Relaxed point defects in Ba4SrAu2O8 (I4/mmm)

Each is one defect in a periodic cell, named by the atoms that it adds and removes. Nearby atoms may have rearranged, and its site needn't be the most stable one. Unless it was free, the lattice is the bulk crystal's, which may come from another functional.

O in place of one Ba atom (Au8Ba15O33Sr4, charge -3, atomic moments summing to 0.8 μB), loosely relaxed in r2SCAN:
60
Lattice="0 8.5546 -6.9871 8.5546 0 -6.9871 -8.5546 0 -6.9871" pbc="T T T"
Ba -2 6.559 -17.473
Ba 1.847 6.564 -17.404
Au 4.159 8.526 -15.77
O -0.062 2.239 -15.699
Au -0.108 4.238 -15.734
Au -4.321 8.445 -15.732
O -6.321 8.488 -15.703
O 6.162 8.479 -15.726
O -0.096 6.289 -15.569
O -2.271 8.459 -15.563
O 2.117 8.522 -15.584
Ba -2.459 6.097 -13.978
Ba 2.371 6.057 -13.979
Sr -0.077 8.48 -13.979
O -0.098 6.286 -12.391
O -2.268 8.46 -12.388
O 2.119 8.522 -12.377
O -0.067 2.237 -12.254
O -6.318 8.493 -12.261
Au -0.111 4.236 -12.223
Au -4.319 8.447 -12.225
Au 4.16 8.527 -12.185
O 6.163 8.483 -12.223
O -2.161 4.185 -12.145
O 1.899 4.167 -12.126
O -4.372 6.396 -12.149
O 6.513 4.193 -12.031
O 4.197 6.515 -12.039
Sr -4.345 4.215 -10.984
Ba 1.849 6.561 -10.559
Ba 1.856 1.859 -10.537
Ba -1.998 6.557 -10.482
Ba -1.996 1.849 -10.41
Sr 4.215 4.211 -9.985
O -2.04 4.197 -8.934
O -4.361 6.515 -8.934
O -4.391 1.901 -8.839
O 4.226 2.02 -8.839
O -6.653 4.17 -8.849
Au -0.029 4.16 -8.785
O 2.019 4.226 -8.843
O 6.396 4.186 -8.821
O 4.182 6.395 -8.824
O -0.074 6.164 -8.745
O -0.034 2.119 -8.594
Ba 6.455 1.962 -6.989
Sr -6.229 2.329 -6.991
Ba 2.313 2.315 -6.991
Ba -2.499 2.373 -6.99
O -4.384 4.172 -6.991
Ba -2.371 6.183 -6.99
Ba 1.958 6.454 -6.993
O -0.035 2.118 -5.385
Au -0.031 4.159 -5.196
O -0.077 6.162 -5.238
O -4.387 1.903 -5.137
O 4.225 2.02 -5.138
O 2.017 4.226 -5.142
Ba -1.993 1.846 -3.565
Ba 1.857 1.857 -3.446

O in place of one Sr atom (Au8Ba16O33Sr3, charge -4), relaxed in r2SCAN:
60
Lattice="0 8.5546 -6.9871 8.5546 0 -6.9871 -8.5546 0 -6.9871" pbc="T T T"
Ba -1.93 6.633 -17.405
Ba 1.918 6.624 -17.4
O -0.015 2.369 -15.839
Au -0.013 4.353 -15.784
O -6.196 8.547 -15.84
Au -4.212 8.55 -15.784
Au 4.189 8.553 -15.782
O -0.007 6.386 -15.531
O 2.155 8.549 -15.532
O -2.179 8.553 -15.529
Ba 1.857 1.867 -13.974
Ba -2.473 6.092 -13.975
Ba 2.461 6.081 -13.973
Ba 6.672 6.679 -13.974
Sr -0.006 8.553 -13.973
O -0.008 6.385 -12.418
O 2.157 8.55 -12.418
Au -0.014 4.351 -12.165
Au -4.21 8.55 -12.164
Au 4.191 8.553 -12.166
O -4.289 2.049 -12.07
O 4.265 2.044 -12.07
O -0.015 2.368 -12.11
O -6.515 4.268 -12.07
O -2.065 4.28 -12.069
O 2.035 4.268 -12.075
O 6.495 4.275 -12.071
O -4.28 6.5 -12.067
O 4.274 6.504 -12.073
O -6.193 8.547 -12.109
Sr -4.274 4.276 -10.505
Sr 4.281 4.274 -10.458
Ba -1.929 6.631 -10.544
Ba 1.917 6.624 -10.55
Ba -1.933 1.919 -10.411
Ba 1.916 1.924 -10.419
O -4.292 2.044 -8.89
O 4.263 2.048 -8.891
O -6.52 4.271 -8.886
O -2.059 4.278 -8.891
O 2.041 4.272 -8.888
O 6.49 4.284 -8.896
O -0.006 6.182 -8.851
O -4.283 6.504 -8.889
O 4.272 6.499 -8.895
O 6.172 0 -8.848
Au -0.009 4.198 -8.794
O -0.01 2.165 -8.543
O 8.544 -0.001 -6.986
Ba 6.668 1.874 -6.987
Ba -2.482 2.466 -6.988
Ba 2.454 2.46 -6.986
Ba 1.861 6.679 -6.987
O -2.176 0 -5.431
O -0.011 2.162 -5.431
Au -0.01 4.196 -5.178
O 6.174 0 -5.125
O -0.007 6.179 -5.123
Ba -1.933 1.919 -3.561
Ba 1.917 1.923 -3.555

O in place of one Sr atom (Au8Ba16O33Sr3, charge -3, atomic moments summing to 0.8 μB), relaxed in r2SCAN:
60
Lattice="0 8.5546 -6.9871 8.5546 0 -6.9871 -8.5546 0 -6.9871" pbc="T T T"
Ba -1.929 6.634 -17.41
Ba 1.913 6.628 -17.404
O -0.013 2.344 -15.796
Au -0.013 4.336 -15.771
O -6.219 8.548 -15.797
Au -4.228 8.549 -15.771
Au 4.205 8.554 -15.772
O -0.011 6.369 -15.538
O -2.195 8.549 -15.534
O 2.171 8.553 -15.54
Ba 1.97 1.979 -13.974
Ba -2.459 6.104 -13.974
Ba 2.448 6.095 -13.974
Ba 6.562 6.569 -13.975
Sr -0.007 8.552 -13.973
O 8.544 8.552 -13.974
O -0.013 6.368 -12.412
O -2.191 8.55 -12.411
O -0.015 2.342 -12.152
Au -0.014 4.334 -12.177
O -6.216 8.549 -12.152
Au -4.225 8.55 -12.178
O -4.282 2.048 -12.079
O 4.258 2.041 -12.081
O -6.515 4.277 -12.08
O -2.064 4.271 -12.079
O 2.032 4.261 -12.085
O 6.499 4.283 -12.081
O -4.289 6.502 -12.079
O 4.28 6.508 -12.083
Sr -4.279 4.276 -10.521
Ba -1.929 6.633 -10.538
Ba 1.913 6.628 -10.546
Ba -1.93 1.916 -10.413
Ba 1.913 1.921 -10.425
Sr 4.276 4.275 -10.441
O -4.299 2.04 -8.878
O 4.27 2.047 -8.882
O -6.522 4.264 -8.876
O -2.054 4.286 -8.881
O 2.041 4.28 -8.878
O 6.492 4.273 -8.885
O -4.277 6.508 -8.88
O 4.264 6.5 -8.883
O 6.196 0 -8.807
Au -0.007 4.214 -8.783
O -0.007 6.207 -8.808
O -0.007 2.181 -8.549
Ba 6.559 1.982 -6.986
Ba 2.44 2.446 -6.986
Ba -2.467 2.453 -6.988
Ba 1.973 6.567 -6.987
O 2.174 0 -5.425
O -0.008 2.179 -5.423
Au 4.207 0 -5.191
O 6.199 0.001 -5.165
Au -0.009 4.213 -5.19
O -0.008 6.205 -5.165
Ba -1.93 1.917 -3.558
Ba 1.914 1.92 -3.55

O in place of one Au atom (Au7Ba16O33Sr4, charge -1), loosely relaxed in r2SCAN:
60
Lattice="0 8.5546 -6.9871 8.5546 0 -6.9871 -8.5546 0 -6.9871" pbc="T T T"
Ba -1.88 6.687 -17.489
Ba 1.888 6.702 -17.496
Au 0.018 4.2 -15.769
O 4.19 6.491 -15.839
O 0.014 6.214 -15.664
Au -4.298 8.515 -15.708
Au 4.239 8.534 -15.747
O 0.003 2.147 -15.58
O -6.342 8.468 -15.615
O -2.263 8.536 -15.579
O 6.305 8.495 -15.645
Ba -6.13 6.165 -13.96
Ba -2.208 6.169 -13.986
Ba 6.137 6.215 -13.995
Ba 2.313 2.434 -13.86
Ba 2.225 6.122 -13.88
O -0.161 2.372 -12.366
O -0.008 6.779 -12.413
O -0.424 3.848 -12.223
Au -4.311 8.52 -12.234
O -4.234 2.113 -12.087
O -1.897 4.114 -12.105
O -6.549 4.266 -12.069
O 2.499 4.27 -12.055
O 6.492 4.272 -12.134
O -4.246 6.453 -12.107
O 4.326 6.598 -12.1
Sr 4.406 4.334 -10.725
Ba 1.843 6.507 -10.59
Ba -1.842 6.594 -10.61
Ba 1.891 2.067 -10.485
Ba -1.963 1.897 -10.437
Sr -4.371 4.32 -10.131
O 4.261 2.015 -8.891
O -6.495 4.229 -8.861
O 6.554 4.237 -8.896
O -2.131 4.283 -8.892
O 4.328 6.491 -8.852
O -4.336 2.025 -8.826
O 1.936 4.291 -8.809
Au -0.077 4.295 -8.702
O 2.217 0.052 -8.629
O -0.042 2.277 -8.587
O -0.049 6.336 -8.623
Sr 0.041 8.461 -7.355
Ba -2.417 2.344 -6.994
Ba 6.175 2.313 -7.047
Ba 2.411 2.399 -6.982
Sr 0.054 0.132 -6.75
O -6.377 0.027 -5.375
O -2.299 0.008 -5.394
O 6.386 0.044 -5.395
O 2.318 0.051 -5.381
O -0.011 6.282 -5.414
O -0.007 2.217 -5.348
Au 4.338 0.063 -5.245
Au -0.016 4.262 -5.246
O -4.272 1.976 -5.104
Ba -1.935 1.861 -3.503
Ba 1.938 1.861 -3.487

O in place of one Au atom (Au7Ba16O33Sr4, charge -3), loosely relaxed in r2SCAN:
60
Lattice="0 8.5546 -6.9871 8.5546 0 -6.9871 -8.5546 0 -6.9871" pbc="T T T"
Ba -1.978 6.709 -17.481
Ba 1.89 6.683 -17.439
Au -0.034 4.28 -15.787
O -4.229 6.491 -15.81
O 4.172 6.547 -15.841
O -0.038 2.253 -15.659
O -0.043 6.308 -15.658
Au -4.307 8.544 -15.721
O -6.348 8.493 -15.628
O 6.285 8.485 -15.616
Ba 6.045 6.179 -14
Ba -2.222 2.423 -13.856
Ba 2.191 2.402 -13.904
Ba -2.222 6.128 -13.854
Ba 2.19 6.159 -13.906
Sr 8.491 8.4 -13.813
O -0.036 1.691 -12.415
O -0.038 6.866 -12.414
O -6.337 8.47 -12.387
O 6.254 8.547 -12.375
Au -4.314 8.481 -12.263
O -4.32 2.106 -12.123
O 1.378 4.292 -12.117
O 6.475 4.277 -12.085
O -4.321 6.445 -12.122
O 4.226 6.638 -12.139
O -2.358 4.273 -12.032
O 2.87 4.267 -12.008
Sr -4.371 4.281 -10.848
Ba -1.83 2.024 -10.564
Ba 1.822 1.996 -10.639
Ba -1.834 6.533 -10.562
Ba 1.823 6.564 -10.636
Sr 4.308 4.278 -10.01
O -4.385 2.013 -8.852
O -6.569 4.279 -8.884
O 2.062 4.28 -8.871
O 6.492 4.282 -8.861
O 4.323 2.068 -8.825
O -2.003 4.279 -8.809
Au 4.249 0.015 -8.739
O 2.208 0.072 -8.651
Au 0.014 4.279 -8.69
O -2.271 0.067 -8.625
O 0.006 2.254 -8.591
O -0.004 6.303 -8.59
Ba 2.372 2.342 -7.028
Ba -2.515 2.382 -7.014
Ba 2.374 6.209 -7.026
Sr -0.079 0.156 -6.826
O -2.299 0.006 -5.39
O 2.219 0.086 -5.4
O -0.054 2.245 -5.366
O -0.057 6.307 -5.364
Au 4.239 0.073 -5.275
O -4.329 1.914 -5.151
Au -0.055 4.277 -5.246
O 1.987 4.275 -5.154
Ba -1.975 1.846 -3.508
Ba 1.893 1.875 -3.463

O in place of one Au atom (Au7Ba16O33Sr4, charge -5), loosely relaxed in r2SCAN:
60
Lattice="0 8.5546 -6.9871 8.5546 0 -6.9871 -8.5546 0 -6.9871" pbc="T T T"
Ba -1.818 6.844 -17.366
Ba 1.791 6.848 -17.337
Au -0.017 4.338 -16.099
O 4.151 6.528 -15.859
O -4.183 6.55 -15.844
O -6.368 8.396 -15.609
O -0.013 7.075 -15.478
Ba -2.169 6.111 -13.987
Ba 2.14 6.085 -13.958
Ba -6.077 6.234 -13.958
Ba 6.058 6.217 -14.005
Ba -2.168 2.447 -13.878
Ba 2.143 2.425 -13.871
O 0.006 6.625 -12.364
O -0.012 1.357 -12.289
O -0.009 2.859 -12.241
O -4.331 2.036 -12.056
O 4.345 2.068 -12.052
O -6.516 4.331 -12.143
O -2.603 4.309 -12.118
O 2.551 4.301 -12.092
O -4.225 6.583 -12.135
O 4.241 6.553 -12.136
Sr 4.511 4.346 -10.802
Sr -4.501 4.367 -10.71
Ba -1.866 6.47 -10.63
Ba 1.875 6.469 -10.59
Ba -1.937 2.082 -10.545
Ba 1.925 2.096 -10.52
O 6.479 4.344 -9.067
O -6.516 4.32 -9.027
O 4.429 2.045 -8.767
O -4.448 2.064 -8.773
O -2.048 4.276 -8.821
O 2.012 4.287 -8.768
Au -4.346 0.023 -8.731
Au 4.321 0.01 -8.733
Au -0.016 4.268 -8.675
O -2.208 8.381 -8.665
O -2.36 0.184 -8.65
O 2.335 0.182 -8.608
O -0.006 2.254 -8.582
O -0.02 6.283 -8.643
Sr -0.027 8.335 -7.28
Ba -2.425 2.345 -7.003
Ba 2.427 2.357 -6.98
Sr 0.009 0.09 -6.686
O 6.199 0.015 -5.375
O 0.003 6.371 -5.418
O -6.195 0.042 -5.316
O 2.174 0.045 -5.316
O -2.167 0.058 -5.349
O 0.007 2.304 -5.335
Au 0.007 4.339 -5.276
Au -4.2 0.043 -5.208
Au 4.204 0.018 -5.217
O -2.023 4.331 -5.208
Ba -1.85 1.855 -3.357
Ba 1.838 1.862 -3.35
O -0.018 1.745 -1.476

O in place of one Au atom (Au7Ba16O33Sr4, charge -2, atomic moments summing to 0.9 μB), loosely relaxed in r2SCAN:
60
Lattice="0 8.5546 -6.9871 8.5546 0 -6.9871 -8.5546 0 -6.9871" pbc="T T T"
Ba -1.956 6.701 -17.471
Ba 1.891 6.661 -17.457
O 4.198 6.537 -15.85
Au -0.034 4.28 -15.779
O -4.229 6.496 -15.82
O -0.03 2.251 -15.653
Au -4.287 8.55 -15.723
O -0.034 6.31 -15.649
O -6.332 8.519 -15.625
O 6.299 8.485 -15.606
Ba 2.209 2.342 -13.973
Ba 2.211 6.215 -13.968
Ba 6.063 6.166 -13.992
Ba -2.239 2.435 -13.864
Ba -2.239 6.121 -13.862
Sr 8.466 8.409 -13.817
O -0.001 1.77 -12.419
O 0.005 6.789 -12.418
O -6.326 8.489 -12.388
O 6.273 8.54 -12.367
Au -4.309 8.527 -12.248
O 4.212 1.99 -12.125
O -4.311 2.055 -12.115
O 1.172 4.281 -12.129
O 6.492 4.277 -12.082
O -4.311 6.501 -12.11
O 4.213 6.564 -12.12
O -2.402 4.276 -12.038
O 2.589 4.273 -12.019
Sr -4.379 4.28 -10.815
Ba 1.835 1.913 -10.57
Ba 1.834 6.645 -10.568
Ba -1.843 2.038 -10.548
Ba -1.843 6.52 -10.548
Sr 4.309 4.278 -10.068
O -4.357 2.02 -8.865
O -6.567 4.279 -8.876
O 2.078 4.279 -8.897
O 6.486 4.283 -8.871
O 4.322 2.06 -8.84
O -1.985 4.28 -8.809
Au 4.267 0.006 -8.738
Au 0.032 4.279 -8.697
O 2.222 0.041 -8.639
O -2.254 0.066 -8.617
O 0.017 2.25 -8.588
O 0.008 6.307 -8.583
Ba 2.386 2.346 -7.026
Ba -2.492 2.394 -7.006
Ba 2.386 6.206 -7.024
Sr -0.094 0.145 -6.841
O -2.284 0.022 -5.383
O 2.229 0.065 -5.398
O -0.039 2.244 -5.378
O -0.041 6.311 -5.373
Au 4.248 0.028 -5.26
Au -0.04 4.277 -5.252
O 2.007 4.276 -5.157
Ba -1.954 1.854 -3.496
Ba 1.892 1.895 -3.487

O in place of one Au atom (Au7Ba16O33Sr4, charge -4, atomic moments summing to 0.9 μB), loosely relaxed in r2SCAN:
60
Lattice="0 8.5546 -6.9871 8.5546 0 -6.9871 -8.5546 0 -6.9871" pbc="T T T"
Ba -1.868 6.802 -17.414
Ba 1.853 6.808 -17.395
Au -0.009 4.324 -15.89
O -4.21 6.545 -15.84
O 4.183 6.534 -15.847
O 6.339 8.447 -15.648
O -6.36 8.458 -15.616
O -0.011 1.981 -15.528
O -0.008 6.673 -15.525
Ba -6.115 6.241 -13.96
Ba 6.099 6.234 -13.991
Ba 2.216 2.442 -13.853
Ba -2.239 2.456 -13.867
Ba -2.25 6.095 -13.943
Ba 2.224 6.077 -13.921
O -0.01 1.371 -12.374
O 0.002 6.635 -12.384
O -0.011 2.872 -12.303
O 6.526 4.328 -12.151
O -4.352 2.04 -12.069
O 4.358 2.066 -12.071
O -6.522 4.329 -12.116
O -2.61 4.306 -12.084
O 2.566 4.301 -12.055
O -4.267 6.58 -12.103
O 4.272 6.558 -12.107
Sr 4.475 4.345 -10.73
Sr -4.467 4.357 -10.664
Ba -1.917 2.083 -10.56
Ba -1.864 6.486 -10.624
Ba 1.865 6.486 -10.594
Ba 1.899 2.097 -10.539
O -6.497 4.303 -8.951
O 6.478 4.319 -8.975
O -4.395 2.059 -8.798
O 4.373 2.052 -8.8
O -2.045 4.296 -8.816
O 2.012 4.301 -8.775
Au -4.32 0.022 -8.734
Au 4.298 0.016 -8.736
Au -0.015 4.289 -8.684
O -2.311 0.135 -8.641
O 2.288 0.136 -8.611
O -0.007 2.27 -8.593
O -0.017 6.311 -8.627
Sr -0.019 8.44 -7.38
Ba -2.401 2.355 -7.016
Ba 2.398 2.362 -6.996
Sr 0.003 0.019 -6.73
O -2.167 0.044 -5.369
O 6.195 0.033 -5.359
O -0.001 6.363 -5.402
O 2.167 0.035 -5.343
O -6.197 0.055 -5.319
O 0.003 2.29 -5.337
Au 0.002 4.33 -5.257
Au -4.204 0.041 -5.217
Au 4.201 0.022 -5.222
Ba -1.897 1.885 -3.419
Ba 1.889 1.889 -3.411

Ba in place of one O atom (Au8Ba17O31Sr4, charge +2), loosely relaxed in r2SCAN:
60
Lattice="0 8.5546 -6.9871 8.5546 0 -6.9871 -8.5546 0 -6.9871" pbc="T T T"
Ba 0.006 8.487 -17.98
Ba -2.198 6.416 -17.321
Ba 2.199 6.413 -17.316
Au 0.002 4.289 -15.757
O 0 6.327 -15.791
O -4.306 6.56 -15.79
O 4.316 6.554 -15.801
O 0 2.25 -15.527
Ba -2.242 6.246 -13.953
Ba -6.213 6.253 -13.982
Ba 2.237 6.251 -13.953
Ba 6.216 6.257 -13.993
O 0.007 6.749 -12.394
O -2.148 0.119 -12.292
O 2.159 0.108 -12.274
O -4.267 6.574 -12.154
O 4.273 6.574 -12.16
O -4.285 2.098 -12.14
O 4.288 2.097 -12.148
Au -0.004 4.141 -12.144
O -2.051 4.231 -12.115
O 2.045 4.228 -12.116
O -6.512 4.29 -12.126
O 6.513 4.293 -12.14
Sr -4.236 4.325 -11.085
Sr 4.245 4.32 -11.136
Ba 1.896 6.644 -10.536
Ba -1.887 6.651 -10.543
Ba -2.187 2.155 -10.324
Ba 2.191 2.165 -10.316
O -4.32 2.063 -8.855
O -2.037 4.357 -8.866
Au -4.288 0.021 -8.757
Au 4.288 0.017 -8.76
O 4.311 2.057 -8.85
O -0.002 2.268 -8.751
O -6.525 4.263 -8.842
Au -0.003 4.31 -8.785
O 2.028 4.348 -8.846
O 6.53 4.272 -8.848
O -2.246 0.018 -8.715
O 2.247 0.017 -8.713
O 6.331 0.02 -8.652
O -6.331 0.02 -8.643
O 0.001 6.343 -8.638
Sr -0.004 8.533 -7.732
Ba -6.175 2.384 -7.036
Ba -2.35 2.405 -7.026
Ba 2.35 2.401 -7.012
Ba 6.167 2.39 -7.037
Sr -0.008 0.147 -6.656
O -2.319 0.085 -5.409
O 2.324 0.075 -5.398
O -0.003 2.285 -5.384
Au -4.323 0.067 -5.268
Au 4.329 0.068 -5.27
Au 0 4.311 -5.23
O 0.003 6.333 -5.241
Ba -1.948 1.978 -3.492
Ba 1.946 1.973 -3.492

Ba in place of one O atom (Au8Ba17O31Sr4, charge +3, atomic moments summing to 0.8 μB), relaxed in r2SCAN:
60
Lattice="0 8.5546 -6.9871 8.5546 0 -6.9871 -8.5546 0 -6.9871" pbc="T T T"
Ba 0.002 8.503 -17.904
Ba -2.198 6.403 -17.332
Ba 2.201 6.402 -17.327
O 0.002 6.36 -15.77
Au 0.002 4.312 -15.736
O 0.001 2.273 -15.489
Ba -2.341 6.249 -13.992
Ba 2.345 6.246 -13.99
Ba -6.238 6.25 -13.967
Ba 6.24 6.253 -13.968
O 0.005 6.517 -12.422
O -2.162 0.121 -12.259
O 2.166 0.116 -12.253
Au -0.001 4.337 -12.168
O -4.301 2.094 -12.141
O 4.303 2.093 -12.141
O -6.516 4.285 -12.13
O -2.035 4.277 -12.122
O 2.033 4.276 -12.119
O 6.514 4.286 -12.133
O -4.28 6.571 -12.145
O 4.283 6.571 -12.146
Sr -4.264 4.314 -11.102
Sr 4.265 4.311 -11.109
Ba -1.952 6.649 -10.482
Ba 1.956 6.647 -10.481
Ba -2.208 2.16 -10.322
Ba 2.206 2.159 -10.323
O -4.316 2.065 -8.87
O 4.306 2.064 -8.87
O 2.033 4.349 -8.86
O 6.528 4.278 -8.852
O -2.033 4.358 -8.864
Au -4.291 0.027 -8.767
Au 4.29 0.026 -8.767
O -0.001 2.257 -8.799
O -6.522 4.269 -8.849
Au -0.001 4.309 -8.812
O -4.214 6.56 -8.826
O 4.222 6.562 -8.825
O -2.245 0.017 -8.726
O 2.244 0.017 -8.723
O -6.331 0.037 -8.633
O 6.33 0.037 -8.636
O 0.001 6.343 -8.642
Sr -0.002 8.54 -7.717
Ba 6.145 2.392 -7.053
Ba -6.149 2.388 -7.05
Ba -2.336 2.403 -7.022
Ba 2.336 2.401 -7.018
Sr 0.001 0.085 -6.677
O 2.284 0.047 -5.413
O -2.28 0.05 -5.414
O -0.003 2.268 -5.424
Au -4.31 0.062 -5.257
Au 4.314 0.062 -5.255
Au -0.001 4.303 -5.232
O 0.001 6.335 -5.214
Ba -1.926 1.976 -3.498
Ba 1.925 1.975 -3.498

Ba in place of one Au atom (Au7Ba17O32Sr4, charge -1), loosely relaxed in r2SCAN:
60
Lattice="0 8.5546 -6.9871 8.5546 0 -6.9871 -8.5546 0 -6.9871" pbc="T T T"
Ba -1.902 6.667 -17.429
Ba 1.903 6.668 -17.43
Au 0.001 4.279 -15.791
O -6.311 8.548 -15.587
O 6.307 8.545 -15.586
O 0.003 2.257 -15.528
O -0.002 6.302 -15.531
Ba -2.485 6.246 -13.977
Ba 2.485 6.247 -13.978
Sr 0.001 0.003 -13.677
Ba -0.001 4.276 -12.705
O -6.299 8.542 -12.358
O 6.299 8.541 -12.358
O 0.004 1.831 -12.245
O -0.005 6.722 -12.246
O -6.523 4.275 -12.099
O -2.411 4.276 -12.073
O 2.411 4.278 -12.072
O 6.52 4.28 -12.104
O -4.339 6.533 -12.095
O 4.339 6.532 -12.096
Sr -4.335 4.275 -10.735
Sr 4.335 4.282 -10.734
Ba -1.925 1.918 -10.484
Ba 1.931 1.92 -10.485
Ba -1.931 6.636 -10.485
Ba 1.925 6.637 -10.487
O -4.288 2.032 -8.871
O 4.279 2.032 -8.868
O -2.032 4.282 -8.864
O 2.03 4.278 -8.865
O -4.283 6.522 -8.869
O 4.284 6.522 -8.871
O -6.521 4.276 -8.846
Au -0.001 4.279 -8.76
O 6.524 4.283 -8.848
Au -4.28 0 -8.747
Au 4.276 0 -8.744
O -2.248 0.004 -8.599
O 2.245 0.009 -8.599
O 0.004 2.253 -8.615
O -0.003 6.306 -8.614
Ba -6.069 2.31 -6.989
Ba 6.067 2.31 -6.992
Ba -2.329 2.362 -7.031
Ba 2.327 2.362 -7.029
Ba -2.328 6.197 -7.03
Ba 2.329 6.193 -7.029
Sr -0.002 -0.001 -6.686
O -2.252 0.018 -5.368
O 2.254 0.019 -5.372
O -0.002 2.241 -5.353
O -0.001 6.316 -5.354
Au -4.276 0.002 -5.232
Au 4.277 0.001 -5.233
Au -0.001 4.278 -5.229
O -4.212 2.026 -5.108
O 4.216 2.025 -5.108
Ba -1.903 1.89 -3.453
Ba 1.901 1.889 -3.454

Sr in place of one O atom (Au8Ba16O31Sr5, charge +2), loosely relaxed in r2SCAN:
60
Lattice="0 8.5546 -6.9871 8.5546 0 -6.9871 -8.5546 0 -6.9871" pbc="T T T"
Sr 0.001 8.405 -18.271
Ba -2.158 6.445 -17.304
Ba 2.164 6.436 -17.302
O 4.307 6.548 -15.801
O -4.295 6.556 -15.789
Au 0.002 4.305 -15.746
O 0.002 6.352 -15.746
O -0.001 2.263 -15.546
Ba -2.272 6.24 -13.922
Ba 2.27 6.244 -13.92
O 0.013 6.869 -12.452
O -2.057 0.14 -12.32
O 2.069 0.12 -12.294
O -4.243 2.108 -12.117
O 4.245 2.103 -12.125
O -2.052 4.242 -12.088
Au -0.004 4.161 -12.13
O 2.046 4.238 -12.088
O -6.51 4.284 -12.108
O 6.506 4.288 -12.119
O -4.312 6.57 -12.134
O 4.322 6.57 -12.137
Sr -4.22 4.326 -10.97
Sr 4.23 4.313 -11.03
Ba -1.88 6.672 -10.575
Ba 1.895 6.661 -10.563
Ba -2.102 2.095 -10.326
Ba 2.106 2.104 -10.316
O -4.294 2.06 -8.865
O 4.283 2.052 -8.861
O -2.04 4.344 -8.874
Au 4.272 0.013 -8.755
O -6.524 4.275 -8.839
Au -0.005 4.309 -8.78
O 2.027 4.329 -8.846
O 6.528 4.286 -8.848
O -6.312 0.022 -8.65
Au -4.27 0.02 -8.749
O -2.219 0.015 -8.665
O 2.22 0.01 -8.663
O 6.314 0.022 -8.663
O -0.005 2.265 -8.694
O 0.001 6.346 -8.656
Sr -0.002 8.549 -7.791
Sr -0.01 0.105 -7.01
Ba -6.175 2.395 -7.037
Ba -2.369 2.407 -6.993
Ba 2.367 2.398 -6.979
Ba 6.163 2.404 -7.041
Ba -2.332 6.242 -7.013
Ba 2.335 6.236 -7.002
O -2.402 0.075 -5.397
O 2.406 0.063 -5.378
O -0.003 2.266 -5.414
Au -4.387 0.068 -5.259
Au 4.391 0.071 -5.257
Au -0.002 4.29 -5.229
O 0 6.321 -5.226
Ba -1.951 1.972 -3.519
Ba 1.95 1.969 -3.516

Sr in place of one O atom (Au8Ba16O31Sr5, charge +4), loosely relaxed in r2SCAN:
60
Lattice="0 8.5546 -6.9871 8.5546 0 -6.9871 -8.5546 0 -6.9871" pbc="T T T"
Sr 0.008 8.449 -18.311
Ba -2.126 6.457 -17.452
Ba 2.121 6.443 -17.3
O 1.976 4.306 -15.79
O 4.322 6.591 -15.804
Au -0.037 4.341 -15.684
O -0.029 6.394 -15.705
O -0.008 2.314 -15.451
Sr -0.002 8.55 -14.403
Ba -2.398 6.298 -13.963
Ba 2.452 6.224 -13.917
Ba -6.276 6.257 -13.938
O -0.022 6.432 -12.447
O 2.099 0.139 -12.316
O -2.089 0.16 -12.297
Au -0.049 4.462 -12.16
O -4.27 2.138 -12.128
O 4.274 2.068 -12.095
O -6.485 4.3 -12.112
O -2.049 4.306 -12.126
O 1.91 4.251 -12.078
O 6.569 4.303 -12.095
O -4.327 6.558 -12.133
O 4.332 6.638 -12.122
Sr -4.272 4.323 -11.084
Ba -2.003 6.681 -10.466
Ba 1.995 6.688 -10.544
Ba 2.174 2.073 -10.392
Ba -2.167 2.108 -10.299
Sr 4.264 4.305 -9.9
O -4.275 2.018 -8.857
O -1.987 4.33 -8.866
Au -4.269 0.004 -8.762
O 4.267 2.091 -8.824
O 0.02 2.22 -8.785
Au 0.029 4.283 -8.822
O 2.074 4.313 -8.844
O 6.47 4.316 -8.81
O 4.232 6.525 -8.833
O -6.295 0.032 -8.656
O -2.219 0 -8.696
O 2.214 0.012 -8.675
Au 4.267 0.044 -8.74
O 0.02 6.311 -8.695
O 6.295 0.058 -8.644
Sr 0 8.547 -7.835
Ba -6.083 2.414 -7.038
Ba 6.145 2.368 -7.032
Ba -2.317 6.203 -6.971
Ba -2.34 2.421 -6.924
Ba 2.29 2.36 -6.94
O -2.351 0.038 -5.381
O 2.359 0.056 -5.378
O 0.006 2.305 -5.394
Au -4.355 0.053 -5.254
Au 4.364 0.099 -5.253
Au 0.026 4.315 -5.22
O 0.021 6.361 -5.246
Ba -1.928 1.987 -3.573
Ba 1.918 1.995 -3.499

Sr in place of one O atom (Au8Ba16O31Sr5, charge -2), loosely relaxed in r2SCAN:
60
Lattice="0 8.5546 -6.9871 8.5546 0 -6.9871 -8.5546 0 -6.9871" pbc="T T T"
Ba 1.775 6.849 -17.518
Ba -1.879 6.726 -17.442
Au -0.024 4.263 -16.082
Au -4.426 8.507 -15.793
O -0.017 6.999 -15.708
Au 4.385 8.48 -15.74
O 2.403 8.54 -15.53
O -0.129 1.883 -14.137
Ba 2.223 6.037 -14.132
Ba -2.12 6.312 -14.06
Ba -2.476 2.622 -14.022
Ba -6.072 6.27 -13.968
Ba 2.399 2.307 -13.894
O 1.651 0.083 -12.555
O 0.146 6.479 -12.624
O 6.502 4.317 -12.185
O -6.509 4.423 -12.162
O 4.246 6.568 -12.226
O -4.211 6.488 -12.115
Sr -0.218 1.083 -11.964
O -4.39 2.105 -12.024
Au 0.054 4.115 -11.974
O -2.024 4.202 -11.965
O 2.138 4.151 -12.005
O 4.402 2.099 -11.897
Sr 4.454 4.415 -10.795
Ba 1.897 6.546 -10.655
Ba -1.773 6.662 -10.742
Sr -4.453 4.597 -10.635
Ba 2.266 1.999 -10.293
Ba -2.377 2.153 -10.2
O -6.517 4.256 -9.089
O 6.469 4.329 -9.085
O -4.269 6.456 -8.977
O 4.252 6.489 -8.977
O -4.448 1.989 -8.771
O 4.356 1.959 -8.794
O 0.004 2.112 -8.754
Au 0.01 4.154 -8.789
O 2.06 4.233 -8.828
O 0.007 6.15 -8.789
O 2.082 8.496 -8.799
O -2.032 4.223 -8.745
O -2.12 8.447 -8.733
O -2.453 0.012 -8.637
Sr 0.038 8.179 -7.624
Ba -2.416 6.159 -7.073
Sr 0.242 0.046 -6.896
Ba 2.363 2.446 -6.933
Ba -2.323 2.195 -6.849
O -0.092 6.433 -5.503
O -1.634 0.128 -5.431
O 2.24 0.067 -5.361
O 0.069 2.382 -5.383
O 6.25 0.164 -5.283
Au -0.008 4.399 -5.315
Au 4.232 0.065 -5.244
Au -4.213 0 -4.996
Ba -1.856 1.857 -3.496
Ba 1.893 1.971 -3.484
